Relaxed structures from a DFT study of an N vacancy near the interface of pseudomorphic Al0.25Ga0.75N on GaN(0001)

They can include metastable forms and reference structures, such as a clean host or a free molecule. Learned potentials proposed many of the starting structures, and made any amorphous part.

A periodic cell (Al20Ga140N159, charge -3), relaxed in r2SCAN:
319
Lattice="12.7344 0 0 0 11.0283 0 0 0 25.7721" pbc="T T T"
N 3.174 1.838 0.652
N 6.357 1.836 0.706
N 9.538 1.831 0.667
N 12.724 1.835 0.702
N 1.582 4.591 0.701
N 4.765 4.59 0.697
N 7.945 4.59 0.71
N 11.134 4.589 0.703
N 3.173 7.349 0.695
N 6.357 7.348 0.659
N 9.541 7.349 0.709
N 12.729 7.346 0.653
N 1.585 10.103 0.705
N 4.764 10.105 0.703
N 7.951 10.103 0.708
N 11.132 10.1 0.709
Ga 1.588 0.919 1.327
Ga 4.758 0.919 1.33
Ga 7.953 0.917 1.337
Ga 11.13 0.916 1.332
Ga 3.174 3.667 1.33
Ga 6.354 3.673 1.343
Ga 9.541 3.666 1.333
Ga 12.725 3.671 1.339
Ga 1.579 6.431 1.33
Ga 4.769 6.431 1.327
Ga 7.944 6.432 1.335
Ga 11.142 6.431 1.329
Ga 3.174 9.184 1.341
Ga 6.357 9.18 1.333
Ga 9.542 9.185 1.348
Ga 12.727 9.177 1.331
N 1.59 0.919 3.284
N 4.769 0.919 3.285
N 7.956 0.918 3.29
N 11.137 0.918 3.287
N 3.18 3.673 3.285
N 6.362 3.675 3.294
N 9.547 3.672 3.288
N 12.731 3.675 3.292
N 1.587 6.433 3.285
N 4.773 6.433 3.283
N 7.953 6.433 3.289
N 11.142 6.433 3.285
N 3.18 9.188 3.292
N 6.363 9.187 3.287
N 9.547 9.189 3.297
N 12.731 9.186 3.286
Ga 3.179 1.837 3.93
Ga 6.363 1.836 3.929
Ga 9.548 1.837 3.933
Ga 12.731 1.836 3.927
Ga 1.589 4.594 3.927
Ga 4.771 4.595 3.928
Ga 7.956 4.594 3.929
Ga 11.139 4.594 3.927
Ga 3.18 7.35 3.927
Ga 9.548 7.349 3.929
Ga 6.363 7.351 3.932
Ga 12.731 7.351 3.932
Ga 1.588 10.109 3.926
Ga 4.772 10.109 3.927
Ga 7.954 10.108 3.931
Ga 11.14 10.108 3.929
N 0 1.84 5.882
N 3.184 1.84 5.884
N 6.368 1.84 5.884
N 9.551 1.84 5.886
N 1.593 4.598 5.882
N 4.776 4.597 5.883
N 7.96 4.597 5.884
N 11.143 4.597 5.883
N 0 7.354 5.885
N 3.184 7.354 5.882
N 6.368 7.354 5.885
N 9.552 7.354 5.884
N 1.591 10.112 5.881
N 4.776 10.112 5.883
N 7.96 10.111 5.886
N 11.143 10.112 5.885
Ga 1.592 0.921 6.522
Ga 4.777 0.921 6.523
Ga 7.96 0.921 6.527
Ga 11.144 0.921 6.526
Ga 0.001 3.678 6.523
Ga 3.185 3.679 6.523
Ga 6.37 3.678 6.524
Ga 9.553 3.678 6.525
Ga 1.593 6.436 6.523
Ga 4.777 6.436 6.522
Ga 7.961 6.435 6.525
Ga 11.143 6.435 6.524
Ga 0.001 9.194 6.524
Ga 3.184 9.194 6.522
Ga 6.368 9.193 6.525
Ga 9.553 9.192 6.527
N 1.597 0.924 8.477
N 4.784 0.924 8.479
N 7.967 0.923 8.483
N 11.149 0.924 8.482
N 0.007 3.681 8.481
N 3.192 3.681 8.478
N 6.378 3.68 8.482
N 9.559 3.68 8.481
N 1.599 6.44 8.479
N 4.784 6.439 8.477
N 7.968 6.437 8.481
N 11.149 6.437 8.479
N 0.006 9.197 8.48
N 3.19 9.198 8.48
N 6.375 9.196 8.481
N 9.559 9.194 8.486
Ga 0.007 1.842 9.12
Ga 3.19 1.841 9.113
Ga 6.375 1.841 9.12
Ga 9.559 1.843 9.123
Ga 1.601 4.601 9.116
Ga 4.785 4.602 9.114
Ga 7.971 4.6 9.122
Ga 11.149 4.601 9.12
Ga 0.005 7.359 9.115
Ga 3.192 7.359 9.114
Ga 6.376 7.357 9.117
Ga 9.559 7.355 9.123
Ga 1.596 10.116 9.12
Ga 4.784 10.115 9.119
Ga 7.966 10.115 9.122
Ga 11.15 10.117 9.124
N 0.009 1.844 11.076
N 3.192 1.84 11.066
N 6.378 1.842 11.077
N 9.563 1.847 11.08
N 1.607 4.607 11.073
N 4.791 4.607 11.069
N 7.978 4.604 11.081
N 11.152 4.604 11.076
N 0.004 7.364 11.068
N 3.198 7.364 11.069
N 6.381 7.361 11.071
N 9.564 7.356 11.081
N 1.597 10.122 11.079
N 4.789 10.119 11.077
N 7.968 10.117 11.081
N 11.154 10.122 11.084
Ga 1.599 0.931 11.723
Ga 4.784 0.928 11.716
Ga 7.972 0.927 11.72
Ga 11.155 0.931 11.729
Ga 0.012 3.684 11.702
Ga 3.203 3.679 11.698
Ga 6.383 3.684 11.702
Ga 9.569 3.683 11.727
Ga 4.789 6.444 11.71
Ga 7.971 6.442 11.719
Ga 11.157 6.437 11.723
Ga 1.602 6.453 11.699
Ga 0.009 9.198 11.72
Ga 3.192 9.204 11.704
Ga 6.378 9.196 11.717
Ga 9.562 9.196 11.711
N 3.22 3.642 13.649
N 0.027 3.692 13.647
N 6.392 3.684 13.649
N 4.757 0.948 13.677
N 8.006 0.943 13.681
N 1.627 0.956 13.686
N 11.134 0.953 13.694
N 9.581 3.651 13.692
N 11.193 6.449 13.686
N 1.578 6.485 13.65
N 4.823 6.465 13.669
N 7.946 6.46 13.681
N 0.013 9.166 13.681
N 3.193 9.214 13.652
N 6.38 9.163 13.679
N 9.567 9.193 13.661
Ga 1.635 4.623 14.235
Al 3.194 1.849 14.279
Ga 6.381 1.848 14.294
Al 9.566 1.846 14.29
Ga 0.015 1.873 14.329
Ga 4.799 4.606 14.281
Ga 7.981 4.602 14.296
Ga 11.182 4.594 14.326
Al 0.014 7.363 14.282
Ga 3.201 7.374 14.284
Al 6.384 7.361 14.28
Ga 9.574 7.352 14.306
Ga 1.599 10.13 14.305
Ga 4.787 10.122 14.294
Ga 7.975 10.113 14.299
Ga 11.156 10.12 14.302
N 1.659 4.639 16.149
N 3.184 1.848 16.17
N 9.554 1.839 16.176
N 4.845 4.596 16.232
N 7.953 4.58 16.247
N 0.008 7.359 16.171
N 3.213 7.429 16.235
N 6.388 7.361 16.171
N 4.755 10.108 16.249
N 0.007 1.94 16.303
N 6.374 1.881 16.25
N 11.235 4.558 16.299
N 9.579 7.374 16.262
N 1.62 10.122 16.264
N 8.004 10.088 16.256
N 11.119 10.099 16.253
Ga 3.223 3.687 16.835
Al 6.387 3.684 16.849
Ga 1.619 6.473 16.836
Ga 4.795 6.453 16.845
Ga 4.767 0.938 16.855
Ga 7.97 0.922 16.858
Ga 11.141 0.934 16.872
Ga 1.583 0.962 16.893
Ga 9.574 3.665 16.869
Al 0.154 3.771 16.913
Ga 7.968 6.436 16.857
Ga 11.179 6.411 16.894
Ga 0.003 9.187 16.861
Al 3.186 9.222 16.853
Ga 6.372 9.189 16.854
Al 9.564 9.178 16.858
N 6.352 3.676 18.736
N 9.539 9.123 18.746
N 3.163 9.241 18.741
N 4.705 0.946 18.809
N 7.948 0.907 18.813
N 11.019 0.853 18.804
N 1.515 1.026 18.843
N 3.233 3.643 18.78
N 9.461 3.598 18.803
N 11.208 6.318 18.843
N 7.919 6.44 18.812
N 1.596 6.523 18.779
N 4.811 6.471 18.8
N 6.351 9.149 18.809
N 12.716 9.132 18.814
Ga 1.48 4.552 19.146
Ga 6.335 1.845 19.405
Al 9.505 1.807 19.41
Al 3.134 1.865 19.401
Ga 4.771 4.605 19.404
Ga 7.93 4.582 19.414
Al 0.005 7.312 19.403
Ga 9.578 7.279 19.415
Ga 3.185 7.391 19.403
Al 6.367 7.352 19.408
Ga 4.756 10.121 19.41
Ga 7.961 10.075 19.41
Ga 11.113 10.063 19.416
Ga 1.549 10.154 19.409
Ga 12.499 2.004 19.464
Ga 11.199 4.3 19.461
N 3.161 1.831 21.291
N 9.524 1.821 21.304
N 1.506 4.55 21.259
N 6.357 7.346 21.297
N 12.719 7.341 21.293
N 12.706 1.84 21.433
N 6.346 1.87 21.366
N 4.788 4.576 21.363
N 7.9 4.566 21.375
N 11.137 4.566 21.428
N 3.174 7.386 21.362
N 9.537 7.372 21.372
N 1.608 10.082 21.365
N 4.729 10.087 21.369
N 7.978 10.076 21.37
N 11.09 10.067 21.377
Ga 3.132 3.677 21.916
Ga 1.568 6.395 21.915
Ga 1.576 0.913 21.965
Ga 4.743 0.924 21.964
Ga 7.941 0.91 21.969
Ga 11.107 0.898 21.985
Al 6.34 3.67 21.969
Ga 9.521 3.652 21.984
Al 12.713 3.661 21.961
Ga 4.766 6.433 21.963
Ga 7.939 6.424 21.971
Ga 11.137 6.42 21.966
Al 3.165 9.183 21.962
Ga 6.351 9.175 21.968
Al 9.535 9.17 21.971
Ga 12.723 9.167 21.965
N 1.618 0.929 23.929
N 4.724 0.934 23.922
N 7.975 0.929 23.927
N 11.084 0.925 23.941
N 3.162 3.633 23.894
N 9.528 3.622 23.94
N 6.349 3.669 23.861
N 12.726 3.671 23.863
N 1.545 6.439 23.894
N 4.799 6.448 23.92
N 7.91 6.446 23.928
N 11.165 6.45 23.93
N 6.353 9.143 23.925
N 12.724 9.141 23.924
N 3.17 9.184 23.856
N 9.535 9.179 23.864
Al 3.167 1.839 24.523
Ga 6.35 1.836 24.526
Al 9.532 1.827 24.544
Ga 12.721 1.835 24.517
Ga 1.575 4.587 24.518
Ga 4.756 4.585 24.513
Ga 7.936 4.585 24.531
Ga 11.134 4.585 24.519
Ga 3.165 7.346 24.511
Al 6.353 7.345 24.535
Ga 9.54 7.347 24.529
Al 12.728 7.341 24.524
Ga 1.584 10.101 24.525
Ga 4.756 10.102 24.523
Ga 7.949 10.098 24.529
Ga 11.126 10.093 24.53

A periodic cell (Al20Ga140N159, charge -3), relaxed in r2SCAN:
319
Lattice="12.7344 0 0 0 11.0283 0 0 0 25.7721" pbc="T T T"
N 0.008 1.834 0.702
N 3.194 1.831 0.668
N 6.375 1.835 0.706
N 9.558 1.838 0.653
N 1.598 4.588 0.703
N 4.787 4.59 0.71
N 7.967 4.589 0.697
N 11.15 4.59 0.701
N 0.003 7.345 0.653
N 3.191 7.348 0.709
N 6.375 7.348 0.66
N 9.559 7.349 0.695
N 1.6 10.099 0.71
N 4.781 10.102 0.708
N 7.968 10.105 0.704
N 11.147 10.103 0.705
Ga 1.603 0.916 1.332
Ga 4.779 0.916 1.336
Ga 7.974 0.919 1.33
Ga 11.144 0.919 1.326
Ga 0.007 3.671 1.339
Ga 3.19 3.666 1.332
Ga 6.378 3.672 1.343
Ga 9.558 3.667 1.33
Ga 1.59 6.43 1.328
Ga 4.788 6.432 1.334
Ga 7.963 6.431 1.326
Ga 11.153 6.431 1.329
Ga 0.005 9.176 1.331
Ga 3.19 9.184 1.347
Ga 6.375 9.18 1.333
Ga 9.557 9.184 1.34
N 1.596 0.918 3.287
N 4.777 0.918 3.29
N 7.964 0.919 3.285
N 11.143 0.919 3.283
N 0.002 3.674 3.292
N 3.186 3.672 3.288
N 6.371 3.674 3.294
N 9.553 3.672 3.285
N 1.591 6.433 3.285
N 4.78 6.433 3.289
N 7.96 6.432 3.283
N 11.146 6.433 3.285
N 0.002 9.185 3.286
N 3.186 9.188 3.297
N 6.37 9.187 3.287
N 9.553 9.188 3.292
Ga 0.001 1.836 3.926
Ga 3.185 1.836 3.932
Ga 6.37 1.836 3.929
Ga 9.553 1.837 3.93
Ga 1.594 4.594 3.927
Ga 4.777 4.594 3.928
Ga 7.962 4.595 3.927
Ga 11.144 4.594 3.926
Ga 3.184 7.349 3.929
Ga 9.552 7.35 3.927
Ga 0.001 7.35 3.931
Ga 6.37 7.351 3.931
Ga 1.592 10.108 3.929
Ga 4.778 10.108 3.931
Ga 7.96 10.108 3.927
Ga 11.145 10.108 3.925
N 3.179 1.84 5.886
N 6.362 1.839 5.884
N 9.547 1.84 5.884
N 12.731 1.84 5.882
N 1.588 4.597 5.883
N 4.77 4.597 5.884
N 7.954 4.597 5.883
N 11.138 4.597 5.882
N 3.179 7.354 5.884
N 6.362 7.354 5.885
N 9.546 7.354 5.882
N 12.73 7.354 5.885
N 1.588 10.112 5.884
N 4.771 10.111 5.886
N 7.954 10.111 5.882
N 11.139 10.112 5.881
Ga 1.587 0.921 6.526
Ga 4.771 0.921 6.527
Ga 7.954 0.921 6.523
Ga 11.139 0.921 6.522
Ga 3.179 3.678 6.525
Ga 6.362 3.678 6.524
Ga 9.546 3.679 6.523
Ga 12.73 3.678 6.523
Ga 1.588 6.435 6.524
Ga 4.77 6.435 6.525
Ga 7.954 6.436 6.522
Ga 11.138 6.436 6.523
Ga 3.178 9.192 6.527
Ga 6.363 9.193 6.525
Ga 9.547 9.194 6.522
Ga 12.73 9.194 6.524
N 1.584 0.924 8.481
N 4.766 0.924 8.482
N 7.949 0.924 8.478
N 11.136 0.924 8.477
N 3.174 3.68 8.48
N 6.356 3.681 8.481
N 9.541 3.681 8.478
N 12.726 3.681 8.481
N 1.584 6.437 8.478
N 4.765 6.437 8.481
N 7.949 6.439 8.476
N 11.134 6.44 8.478
N 3.175 9.195 8.485
N 6.358 9.196 8.48
N 9.543 9.198 8.479
N 12.727 9.197 8.48
Ga 3.173 1.844 9.123
Ga 6.358 1.841 9.12
Ga 9.543 1.841 9.113
Ga 12.726 1.842 9.12
Ga 1.583 4.601 9.12
Ga 4.762 4.6 9.122
Ga 7.948 4.602 9.114
Ga 11.132 4.602 9.116
Ga 3.173 7.356 9.123
Ga 6.356 7.358 9.117
Ga 9.54 7.359 9.114
Ga 12.728 7.359 9.115
Ga 1.582 10.117 9.125
Ga 4.767 10.115 9.122
Ga 7.949 10.116 9.119
Ga 11.136 10.117 9.12
N 3.167 1.847 11.08
N 6.351 1.842 11.077
N 9.538 1.841 11.066
N 12.721 1.845 11.076
N 1.577 4.604 11.076
N 4.751 4.604 11.08
N 7.939 4.607 11.068
N 11.122 4.607 11.073
N 3.166 7.356 11.081
N 6.349 7.361 11.071
N 9.532 7.365 11.069
N 12.726 7.364 11.067
N 1.576 10.123 11.084
N 4.762 10.118 11.08
N 7.941 10.12 11.076
N 11.134 10.123 11.078
Ga 1.575 0.932 11.729
Ga 4.758 0.927 11.72
Ga 7.947 0.929 11.716
Ga 11.131 0.932 11.724
Ga 3.161 3.684 11.728
Ga 6.347 3.684 11.703
Ga 9.527 3.679 11.698
Ga 12.718 3.685 11.703
Ga 1.574 6.438 11.724
Ga 4.76 6.442 11.719
Ga 7.941 6.445 11.71
Ga 11.129 6.453 11.699
Ga 3.168 9.197 11.712
Ga 6.353 9.197 11.717
Ga 9.538 9.205 11.705
Ga 12.721 9.198 11.721
N 9.512 3.642 13.648
N 6.34 3.684 13.649
N 12.705 3.692 13.647
N 11.155 6.486 13.649
N 4.726 0.944 13.682
N 7.975 0.948 13.676
N 1.598 0.954 13.694
N 11.106 0.957 13.687
N 3.151 3.651 13.692
N 1.539 6.449 13.687
N 4.786 6.46 13.68
N 7.909 6.466 13.669
N 3.165 9.194 13.66
N 6.352 9.164 13.679
N 9.54 9.214 13.652
N 12.72 9.167 13.681
Ga 11.097 4.624 14.235
Al 3.166 1.846 14.291
Ga 6.352 1.848 14.295
Al 9.538 1.85 14.28
Ga 12.717 1.875 14.331
Ga 1.549 4.594 14.328
Ga 4.75 4.603 14.297
Ga 7.933 4.607 14.282
Ga 3.158 7.353 14.306
Al 6.347 7.361 14.28
Ga 9.531 7.375 14.284
Al 12.718 7.363 14.282
Ga 1.576 10.121 14.303
Ga 4.757 10.114 14.299
Ga 7.945 10.122 14.295
Ga 11.133 10.13 14.306
N 11.072 4.64 16.148
N 3.176 1.839 16.177
N 9.547 1.849 16.17
N 4.777 4.581 16.247
N 7.886 4.597 16.232
N 6.344 7.362 16.171
N 9.518 7.429 16.235
N 12.723 7.36 16.171
N 7.976 10.109 16.249
N 6.356 1.881 16.25
N 12.724 1.941 16.306
N 1.495 4.559 16.3
N 3.152 7.375 16.262
N 1.612 10.1 16.253
N 4.728 10.089 16.256
N 11.111 10.123 16.265
Al 6.343 3.685 16.849
Ga 9.508 3.688 16.835
Ga 7.936 6.453 16.846
Ga 11.113 6.474 16.837
Ga 1.59 0.935 16.874
Ga 4.761 0.923 16.859
Ga 7.965 0.939 16.855
Ga 11.148 0.962 16.895
Ga 3.156 3.666 16.87
Al 12.575 3.773 16.921
Ga 1.552 6.412 16.895
Ga 4.763 6.437 16.858
Al 3.167 9.179 16.859
Ga 6.359 9.19 16.854
Al 9.545 9.223 16.854
Ga 12.728 9.187 16.862
N 6.38 3.676 18.736
N 3.194 9.123 18.746
N 9.568 9.241 18.741
N 1.716 0.85 18.805
N 4.785 0.908 18.814
N 8.026 0.947 18.809
N 11.216 1.024 18.843
N 3.271 3.598 18.804
N 9.498 3.643 18.781
N 1.524 6.32 18.844
N 4.814 6.44 18.812
N 7.92 6.47 18.801
N 11.134 6.527 18.78
N 0.017 9.132 18.815
N 6.381 9.149 18.81
Ga 11.253 4.554 19.142
Al 3.227 1.807 19.41
Ga 6.397 1.846 19.406
Al 9.599 1.865 19.401
Ga 4.803 4.582 19.414
Ga 7.96 4.604 19.404
Ga 3.154 7.279 19.415
Al 12.727 7.312 19.403
Al 6.365 7.351 19.408
Ga 9.545 7.392 19.403
Ga 1.619 10.062 19.416
Ga 4.771 10.075 19.41
Ga 7.976 10.122 19.41
Ga 11.182 10.153 19.409
Ga 0.233 2.002 19.461
Ga 1.531 4.302 19.459
N 3.209 1.821 21.305
N 9.571 1.831 21.292
N 11.227 4.549 21.26
N 0.014 7.341 21.294
N 6.375 7.346 21.297
N 0.027 1.839 21.433
N 6.387 1.87 21.367
N 1.595 4.565 21.428
N 4.833 4.566 21.376
N 7.945 4.575 21.364
N 3.195 7.372 21.372
N 9.559 7.385 21.363
N 1.642 10.066 21.378
N 4.754 10.075 21.371
N 8.004 10.087 21.37
N 11.124 10.081 21.366
Ga 9.601 3.677 21.914
Ga 11.164 6.394 21.914
Ga 1.625 0.898 21.985
Ga 4.791 0.91 21.969
Ga 7.989 0.923 21.964
Ga 11.156 0.912 21.964
Al 0.019 3.66 21.96
Ga 3.211 3.652 21.983
Al 6.392 3.67 21.969
Ga 1.596 6.419 21.965
Ga 4.793 6.424 21.971
Ga 7.966 6.432 21.962
Ga 0.009 9.166 21.965
Al 3.197 9.169 21.971
Ga 6.382 9.175 21.968
Al 9.567 9.183 21.963
N 1.649 0.924 23.942
N 4.758 0.929 23.928
N 8.008 0.934 23.922
N 11.115 0.928 23.929
N 3.204 3.622 23.941
N 9.57 3.633 23.894
N 0.006 3.67 23.863
N 6.383 3.668 23.862
N 1.567 6.449 23.93
N 4.823 6.445 23.929
N 7.933 6.448 23.921
N 11.187 6.438 23.893
N 0.009 9.14 23.925
N 6.38 9.142 23.926
N 3.198 9.178 23.864
N 9.562 9.183 23.857
Ga 0.011 1.834 24.517
Al 3.201 1.826 24.544
Ga 6.382 1.835 24.526
Al 9.565 1.838 24.523
Ga 1.598 4.584 24.518
Ga 4.796 4.584 24.531
Ga 7.977 4.585 24.512
Ga 11.157 4.587 24.518
Al 0.004 7.34 24.523
Ga 3.192 7.346 24.529
Al 6.379 7.345 24.535
Ga 9.567 7.346 24.51
Ga 1.607 10.092 24.53
Ga 4.784 10.097 24.528
Ga 7.977 10.101 24.523
Ga 11.149 10.1 24.524

A periodic cell (Al20Ga140N159, charge -2, net moment 1 μB), relaxed in r2SCAN:
319
Lattice="12.7344 0 0 0 11.0283 0 0 0 25.7721" pbc="T T T"
N 3.175 1.838 0.657
N 6.357 1.835 0.709
N 9.538 1.831 0.671
N 12.724 1.834 0.706
N 1.582 4.59 0.705
N 4.765 4.589 0.7
N 7.945 4.59 0.713
N 11.134 4.588 0.707
N 3.173 7.349 0.699
N 6.357 7.348 0.663
N 9.541 7.348 0.712
N 12.729 7.345 0.657
N 1.585 10.103 0.709
N 4.764 10.104 0.707
N 7.951 10.103 0.711
N 11.132 10.099 0.713
Ga 1.588 0.919 1.327
Ga 4.758 0.919 1.33
Ga 7.953 0.916 1.337
Ga 11.13 0.916 1.332
Ga 3.174 3.667 1.33
Ga 6.354 3.672 1.343
Ga 9.541 3.666 1.333
Ga 12.725 3.671 1.339
Ga 1.579 6.431 1.33
Ga 4.769 6.431 1.327
Ga 7.944 6.432 1.335
Ga 11.142 6.43 1.329
Ga 3.175 9.184 1.341
Ga 6.357 9.18 1.333
Ga 9.542 9.184 1.348
Ga 12.727 9.176 1.331
N 1.59 0.919 3.286
N 4.769 0.919 3.288
N 7.956 0.918 3.292
N 11.137 0.918 3.29
N 3.18 3.673 3.288
N 6.362 3.675 3.296
N 9.547 3.672 3.29
N 12.731 3.674 3.294
N 1.587 6.433 3.287
N 4.773 6.432 3.285
N 7.953 6.433 3.291
N 11.141 6.433 3.288
N 3.18 9.188 3.294
N 6.363 9.187 3.29
N 9.546 9.188 3.3
N 12.731 9.185 3.289
Ga 3.179 1.837 3.93
Ga 6.362 1.836 3.928
Ga 9.547 1.836 3.932
Ga 12.731 1.836 3.926
Ga 1.589 4.594 3.926
Ga 4.771 4.595 3.927
Ga 7.956 4.594 3.928
Ga 11.139 4.594 3.926
Ga 3.18 7.35 3.926
Ga 9.548 7.349 3.928
Ga 6.363 7.351 3.931
Ga 12.731 7.35 3.931
Ga 1.588 10.108 3.925
Ga 4.772 10.108 3.927
Ga 7.954 10.108 3.931
Ga 11.14 10.108 3.928
N 0 1.84 5.883
N 3.184 1.84 5.884
N 6.369 1.839 5.884
N 9.552 1.84 5.886
N 1.593 4.597 5.883
N 4.777 4.597 5.883
N 7.961 4.597 5.884
N 11.143 4.597 5.883
N 0.001 7.354 5.886
N 3.185 7.354 5.882
N 6.369 7.354 5.885
N 9.552 7.354 5.885
N 1.592 10.112 5.881
N 4.777 10.111 5.883
N 7.96 10.111 5.886
N 11.143 10.111 5.885
Ga 1.592 0.921 6.521
Ga 4.777 0.921 6.522
Ga 7.961 0.921 6.525
Ga 11.144 0.921 6.524
Ga 0.001 3.678 6.522
Ga 3.185 3.679 6.521
Ga 6.37 3.678 6.523
Ga 9.553 3.678 6.524
Ga 1.593 6.436 6.522
Ga 4.777 6.436 6.521
Ga 7.961 6.435 6.524
Ga 11.143 6.435 6.523
Ga 0.001 9.194 6.523
Ga 3.184 9.194 6.521
Ga 6.369 9.193 6.524
Ga 9.553 9.192 6.526
N 1.597 0.924 8.475
N 4.783 0.924 8.476
N 7.967 0.924 8.481
N 11.149 0.924 8.48
N 0.007 3.681 8.479
N 3.192 3.681 8.476
N 6.377 3.681 8.479
N 9.559 3.68 8.479
N 1.598 6.44 8.477
N 4.783 6.44 8.475
N 7.968 6.438 8.479
N 11.148 6.437 8.477
N 0.005 9.198 8.478
N 3.189 9.198 8.478
N 6.374 9.196 8.479
N 9.558 9.195 8.483
Ga 0.006 1.842 9.118
Ga 3.189 1.841 9.112
Ga 6.375 1.841 9.118
Ga 9.559 1.844 9.122
Ga 1.601 4.602 9.115
Ga 4.784 4.602 9.112
Ga 7.97 4.601 9.12
Ga 11.149 4.601 9.118
Ga 0.004 7.359 9.113
Ga 3.192 7.359 9.113
Ga 6.376 7.358 9.115
Ga 9.559 7.356 9.121
Ga 1.596 10.117 9.119
Ga 4.784 10.116 9.118
Ga 7.966 10.115 9.121
Ga 11.15 10.117 9.123
N 0.009 1.845 11.073
N 3.192 1.84 11.063
N 6.379 1.842 11.074
N 9.564 1.847 11.077
N 1.608 4.607 11.07
N 4.791 4.607 11.065
N 7.979 4.604 11.077
N 11.153 4.604 11.073
N 0.005 7.364 11.064
N 3.199 7.365 11.066
N 6.382 7.361 11.068
N 9.565 7.356 11.078
N 1.597 10.122 11.075
N 4.789 10.119 11.073
N 7.969 10.118 11.077
N 11.154 10.122 11.081
Ga 1.599 0.932 11.722
Ga 4.784 0.929 11.715
Ga 7.973 0.927 11.719
Ga 11.156 0.931 11.728
Ga 0.012 3.685 11.701
Ga 3.204 3.679 11.697
Ga 6.383 3.684 11.701
Ga 9.569 3.684 11.726
Ga 4.789 6.445 11.708
Ga 7.971 6.442 11.718
Ga 11.157 6.438 11.722
Ga 1.602 6.453 11.698
Ga 0.01 9.198 11.719
Ga 3.192 9.204 11.704
Ga 6.378 9.197 11.716
Ga 9.563 9.196 11.71
N 3.219 3.643 13.645
N 0.027 3.693 13.643
N 6.392 3.684 13.645
N 1.578 6.486 13.646
N 3.192 9.214 13.649
N 4.757 0.948 13.673
N 8.005 0.944 13.678
N 1.626 0.957 13.683
N 11.134 0.954 13.691
N 9.58 3.651 13.688
N 11.192 6.45 13.682
N 4.823 6.466 13.665
N 7.946 6.46 13.676
N 0.012 9.167 13.678
N 6.38 9.164 13.675
N 9.566 9.194 13.657
Ga 1.635 4.624 14.234
Al 3.194 1.85 14.279
Ga 6.38 1.848 14.294
Al 9.565 1.846 14.289
Ga 0.015 1.874 14.329
Ga 4.799 4.607 14.281
Ga 7.981 4.603 14.296
Ga 11.182 4.595 14.325
Al 0.014 7.363 14.281
Ga 3.201 7.375 14.284
Al 6.384 7.361 14.279
Ga 9.574 7.353 14.305
Ga 1.599 10.13 14.305
Ga 4.787 10.122 14.294
Ga 7.975 10.114 14.298
Ga 11.156 10.12 14.302
N 1.659 4.64 16.147
N 3.184 1.848 16.168
N 9.554 1.839 16.174
N 6.375 1.881 16.248
N 4.845 4.597 16.229
N 7.954 4.581 16.244
N 0.008 7.36 16.17
N 3.213 7.429 16.233
N 6.388 7.361 16.169
N 4.755 10.108 16.247
N 0.007 1.941 16.302
N 11.234 4.559 16.296
N 9.579 7.375 16.26
N 1.62 10.123 16.262
N 8.004 10.088 16.253
N 11.119 10.1 16.25
Ga 3.224 3.688 16.835
Al 6.387 3.685 16.849
Ga 1.618 6.474 16.837
Ga 4.795 6.453 16.846
Ga 4.767 0.939 16.856
Ga 7.97 0.922 16.859
Ga 11.141 0.935 16.873
Ga 1.583 0.963 16.894
Ga 9.573 3.666 16.869
Al 0.153 3.774 16.914
Ga 7.968 6.436 16.858
Ga 11.179 6.412 16.895
Ga 0.003 9.187 16.862
Al 3.186 9.223 16.854
Ga 6.372 9.189 16.854
Al 9.564 9.179 16.858
N 6.352 3.675 18.736
N 9.539 9.123 18.747
N 3.163 9.241 18.741
N 4.705 0.946 18.809
N 7.948 0.907 18.813
N 11.019 0.853 18.805
N 1.515 1.026 18.843
N 3.234 3.643 18.779
N 9.461 3.597 18.802
N 11.208 6.318 18.844
N 7.919 6.439 18.811
N 1.597 6.523 18.78
N 4.811 6.471 18.8
N 6.351 9.149 18.809
N 12.715 9.132 18.814
Ga 1.483 4.553 19.145
Ga 6.335 1.845 19.407
Al 9.505 1.807 19.411
Al 3.134 1.865 19.403
Ga 4.772 4.605 19.405
Ga 7.929 4.582 19.415
Al 0.005 7.312 19.404
Ga 9.578 7.279 19.416
Ga 3.186 7.392 19.404
Al 6.367 7.352 19.409
Ga 4.756 10.121 19.412
Ga 7.96 10.075 19.411
Ga 11.113 10.063 19.417
Ga 1.549 10.154 19.41
Ga 12.499 2.001 19.467
Ga 11.197 4.3 19.461
N 3.161 1.831 21.294
N 9.524 1.821 21.306
N 1.506 4.549 21.261
N 6.357 7.346 21.299
N 12.719 7.341 21.296
N 12.706 1.839 21.436
N 6.345 1.87 21.368
N 4.787 4.575 21.365
N 7.9 4.565 21.377
N 11.137 4.564 21.429
N 3.174 7.386 21.364
N 9.537 7.371 21.373
N 1.608 10.082 21.367
N 4.729 10.087 21.371
N 7.978 10.075 21.372
N 11.09 10.067 21.379
Ga 3.131 3.677 21.916
Ga 1.569 6.395 21.916
Ga 1.576 0.912 21.967
Ga 4.743 0.923 21.965
Ga 7.941 0.91 21.97
Ga 11.107 0.898 21.987
Al 6.34 3.67 21.97
Ga 9.521 3.652 21.985
Al 12.713 3.66 21.963
Ga 4.766 6.432 21.964
Ga 7.94 6.424 21.972
Ga 11.137 6.419 21.966
Al 3.165 9.183 21.964
Ga 6.351 9.175 21.97
Al 9.535 9.169 21.972
Ga 12.723 9.166 21.966
N 1.617 0.928 23.933
N 4.725 0.934 23.925
N 7.975 0.929 23.93
N 11.084 0.924 23.945
N 3.162 3.633 23.898
N 9.528 3.622 23.943
N 6.349 3.668 23.864
N 12.726 3.67 23.867
N 1.546 6.438 23.897
N 4.799 6.448 23.924
N 7.91 6.445 23.931
N 11.165 6.449 23.933
N 6.352 9.142 23.928
N 12.723 9.141 23.928
N 3.17 9.183 23.86
N 9.534 9.178 23.867
Al 3.168 1.838 24.525
Ga 6.35 1.835 24.527
Al 9.531 1.826 24.546
Ga 12.721 1.834 24.518
Ga 1.575 4.587 24.519
Ga 4.756 4.585 24.513
Ga 7.937 4.585 24.532
Ga 11.134 4.584 24.519
Ga 3.165 7.346 24.511
Al 6.354 7.345 24.536
Ga 9.54 7.346 24.53
Al 12.728 7.34 24.525
Ga 1.584 10.1 24.526
Ga 4.756 10.102 24.524
Ga 7.949 10.098 24.529
Ga 11.126 10.092 24.531
